Relaxed crystal structures

Ce2Ni7Al3 (Cmmm), relaxed in r2SCAN:
{"group": "Cmmm", "cell": {"a": 5.125, "b": 8.287, "c": 8.193}, "sites": [["Ce", "4k", 0, 0, 0.2381], ["Ni", "8n", 0, 0.3313, 0.2501], ["Al", "2b", 0.5, 0, 0], ["Ni", "4e", 0.25, 0.25, 0], ["Ni", "2c", 0.5, 0, 0.5], ["Al", "4f", 0.25, 0.25, 0.5]]}

Ce2Ni2Al (P4/mbm), relaxed in r2SCAN:
{"group": "P4/mbm", "cell": {"a": 7.248, "c": 3.645}, "sites": [["Ce", "4h", 0.1791, 0.6791, 0.5], ["Ni", "4g", 0.3706, 0.8706, 0], ["Al", "2a", 0, 0, 0]]}

CeUNi2Al (Cmmm), relaxed in r2SCAN:
{"group": "Cmmm", "cell": {"a": 10.125, "b": 9.954, "c": 3.71}, "sites": [["Ce", "4h", 0.3226, 0, 0.5], ["U", "4j", 0, 0.1735, 0.5], ["Ni", "4g", 0.1275, 0, 0], ["Ni", "4i", 0, 0.3639, 0], ["Al", "4e", 0.25, 0.25, 0]]}

CeUNi2Al (Cmmm), no spin, relaxed in r2SCAN:
{"group": "Cmmm", "cell": {"a": 10.304, "b": 10.108, "c": 3.503}, "sites": [["Ce", "4h", 0.3232, 0, 0.5], ["U", "4j", 0, 0.1742, 0.5], ["Ni", "4g", 0.12, 0, 0], ["Ni", "4i", 0, 0.3572, 0], ["Al", "4e", 0.25, 0.25, 0]]}

Ce4Ni15Al5 (Cmmm), relaxed in r2SCAN:
{"group": "Cmmm", "cell": {"a": 9.981, "b": 16.964, "c": 4.055}, "sites": [["Ce", "4g", 0.2528, 0, 0], ["Ce", "4i", 0, 0.259, 0], ["Al", "8q", 0.1317, 0.1244, 0.5], ["Al", "2c", 0.5, 0, 0.5], ["Ni", "8q", 0.3747, 0.1238, 0.5], ["Ni", "2d", 0, 0, 0.5], ["Ni", "4f", 0.25, 0.25, 0.5], ["Ni", "4i", 0, 0.0876, 0], ["Ni", "4i", 0, 0.4155, 0], ["Ni", "8p", 0.2492, 0.1686, 0]]}

CeNi2Al (P63/mmc), relaxed in r2SCAN:
{"group": "P6_3/mmc", "cell": {"a": 4.205, "c": 8.726}, "sites": [["Ce", "2c", "1/3", "2/3", 0.25], ["Al", "2a", 0, 0, 0], ["Ni", "4f", "1/3", "2/3", 0.5619]]}

CaCeNi4Al2 (P-6m2), relaxed in r2SCAN:
{"group": "P-6m2", "cell": {"a": 4.176, "c": 9.167}, "sites": [["Ce", "1c", "1/3", "2/3", 0], ["Ca", "1f", "2/3", "1/3", 0.5], ["Al", "2g", 0, 0, 0.2489], ["Ni", "2h", "1/3", "2/3", 0.2781], ["Ni", "2i", "2/3", "1/3", 0.1866]]}

CeThNi4Al2 (P-6m2), relaxed in r2SCAN:
{"group": "P-6m2", "cell": {"a": 4.209, "c": 8.916}, "sites": [["Ce", "1c", "1/3", "2/3", 0], ["Th", "1f", "2/3", "1/3", 0.5], ["Al", "2g", 0, 0, 0.2444], ["Ni", "2h", "1/3", "2/3", 0.3048], ["Ni", "2i", "2/3", "1/3", 0.1861]]}

CeCoNiAl (P63mc), relaxed in r2SCAN:
{"group": "P6_3mc", "cell": {"a": 4.294, "c": 8.461}, "sites": [["Ce", "2b", "1/3", "2/3", 0.25], ["Al", "2a", 0, 0, 0.0003], ["Co", "2b", "1/3", "2/3", 0.5223], ["Ni", "2b", "1/3", "2/3", 0.946]]}

Ce4Ni15Al5 (Cmmm), relaxed in r2SCAN:
{"group": "Cmmm", "cell": {"a": 5.081, "b": 8.266, "c": 16.291}, "sites": [["Ce", "4k", 0, 0, 0.1223], ["Ce", "4k", 0, 0, 0.366], ["Ni", "8n", 0, 0.3262, 0.1241], ["Ni", "8n", 0, 0.3329, 0.3743], ["Al", "2b", 0.5, 0, 0], ["Ni", "4e", 0.25, 0.25, 0], ["Al", "4l", 0, 0.5, 0.2465], ["Ni", "8m", 0.25, 0.25, 0.248], ["Ni", "2c", 0.5, 0, 0.5], ["Al", "4f", 0.25, 0.25, 0.5]]}

Ce2Ni3RuAl2 (P3m1), relaxed in r2SCAN:
{"group": "P3m1", "cell": {"a": 4.221, "c": 8.812}, "sites": [["Ce", "1b", "1/3", "2/3", 0.25], ["Ce", "1c", "2/3", "1/3", 0.7493], ["Al", "1a", 0, 0, 0.004], ["Al", "1a", 0, 0, 0.4987], ["Ru", "1b", "1/3", "2/3", 0.5778], ["Ni", "1b", "1/3", "2/3", 0.947], ["Ni", "1c", "2/3", "1/3", 0.0677], ["Ni", "1c", "2/3", "1/3", 0.424]]}

Ce4Ni15Al5 (P2/m), relaxed in r2SCAN:
{"group": "P2/m", "cell": {"a": 9.78, "b": 4.044, "c": 9.907, "beta": 118.55}, "sites": [["Ce", "2m", 0.2583, 0, -0.0058], ["Ce", "2m", 0.2517, 0, 0.5002], ["Al", "1b", 0, 0.5, 0], ["Ni", "1e", 0.5, 0.5, 0], ["Ni", "1f", 0, 0.5, 0.5], ["Ni", "1h", 0.5, 0.5, 0.5], ["Al", "2n", -0.0004, 0.5, 0.2602], ["Al", "2n", 0.496, 0.5, 0.2501], ["Ni", "2n", 0.2472, 0.5, 0.2501], ["Ni", "2n", 0.7469, 0.5, 0.2535], ["Ni", "2m", 0.9124, 0, 0.338], ["Ni", "2m", 0.4092, 0, 0.3345], ["Ni", "2m", 0.9232, 0, 0.8369], ["Ni", "2m", 0.416, 0, 0.83]]}

Ce4Ni15Al5 (Amm2), relaxed in r2SCAN:
{"group": "Amm2", "cell": {"a": 4.054, "b": 10.07, "c": 16.836}, "sites": [["Ce", "2a", 0, 0, 0.99], ["Ce", "2a", 0, 0, 0.5104], ["Ce", "4d", 0, 0.2539, 0.2616], ["Al", "2a", 0, 0, 0.164], ["Ni", "2a", 0, 0, 0.8387], ["Ni", "2a", 0, 0, 0.3441], ["Ni", "2a", 0, 0, 0.6724], ["Ni", "4d", 0, 0.2421, 0.0958], ["Ni", "4d", 0, 0.2461, 0.426], ["Al", "4e", 0.5, 0.2458, 0.0116], ["Al", "2b", 0.5, 0, 0.2651], ["Al", "2b", 0.5, 0, 0.7575], ["Ni", "4e", 0.5, 0.1257, 0.1389], ["Ni", "4e", 0.5, 0.3737, 0.1341], ["Ni", "4e", 0.5, 0.1243, 0.3886], ["Ni", "4e", 0.5, 0.3732, 0.3829]]}
